Relaxed crystal structures

Cd(IO3)F (P212121), relaxed in HSE06:
{"group": "P2_12_12_1", "cell": {"a": 5.503, "b": 5.863, "c": 11.063}, "sites": [["Cd", "4a", 0.0472, 0.1763, 0.3545], ["I", "4a", 0.0268, 0.9044, 0.6147], ["O", "4a", 0.123, 0.6544, 0.9487], ["O", "4a", 0.1864, 0.8529, 0.4751], ["O", "4a", 0.232, 0.9535, 0.1995], ["F", "4a", 0.2577, 0.5688, 0.714]]}

LuTiO3Br (C2/m), relaxed in HSE06:
{"group": "C2/m", "cell": {"a": 9.802, "b": 3.865, "c": 10.091, "beta": 106.26}, "sites": [["Lu", "4i", 0.227, 0, 0.2186], ["Ti", "4i", 0.3809, 0, 0.5681], ["O", "4i", 0.1702, 0, 0.4372], ["O", "4i", 0.3429, 0, 0.7375], ["O", "4i", 0.4242, 0, 0.3799], ["Br", "4i", 0.11, 0, 0.9019]]}

Tb(SeO3)F (P21/m), relaxed in HSE06:
{"group": "P2_1/m", "cell": {"a": 4.428, "b": 7.049, "c": 6.58, "beta": 95.78}, "sites": [["Tb", "2e", 0.0395, 0.25, 0.1344], ["Se", "2e", 0.8185, 0.25, 0.6508], ["O", "2e", 0.0732, 0.25, 0.4824], ["O", "4f", 0.0586, 0.5754, 0.1805], ["F", "2e", 0.5388, 0.25, 0.1422]]}

Tb(SeO3)F (P21/m), relaxed in r2SCAN:
{"group": "P2_1/m", "cell": {"a": 4.416, "b": 7.042, "c": 6.571, "beta": 96.18}, "sites": [["Tb", "2e", 0.0406, 0.25, 0.1326], ["Se", "2e", 0.8157, 0.25, 0.6471], ["O", "2e", 0.0766, 0.25, 0.4817], ["O", "4f", 0.0609, 0.5744, 0.1813], ["F", "2e", 0.5404, 0.25, 0.1426]]}

SrPO3F (P21/c), relaxed in HSE06:
{"group": "P2_1/c", "cell": {"a": 6.775, "b": 7.126, "c": 8.761, "beta": 127.71}, "sites": [["Sr", "4e", 0.1715, 0.1327, 0.2728], ["P", "4e", 0.2791, 0.6411, 0.1799], ["O", "4e", 0.1147, 0.6864, 0.615], ["O", "4e", 0.1866, 0.016, 0.736], ["O", "4e", 0.3573, 0.5924, 0.057], ["F", "4e", 0.4574, 0.1988, 0.1224]]}

Tb(SeO3)Cl (Pnma), relaxed in HSE06:
{"group": "Pnma", "cell": {"a": 7.482, "b": 6.982, "c": 8.781}, "sites": [["Tb", "4c", 0.104, 0.25, 0.0379], ["Se", "4c", 0.2191, 0.25, 0.6307], ["Cl", "4c", 0.4275, 0.25, 0.1876], ["O", "4c", 0.249, 0.25, 0.8184], ["O", "8d", 0.137, 0.5744, 0.0713]]}

TlHPO3 (P21/c), relaxed in HSE06:
{"group": "P2_1/c", "cell": {"a": 5.763, "b": 8.473, "c": 8.029, "beta": 94.66}, "sites": [["Tl", "4e", 0.0366, 0.2513, 0.0955], ["H", "4e", 0.4601, 0.6464, 0.7], ["P", "4e", 0.4779, 0.551, 0.1232], ["O", "4e", 0.2234, 0.5436, 0.153], ["O", "4e", 0.371, 0.5574, 0.7489], ["O", "4e", 0.4076, 0.2121, 0.3722]]}
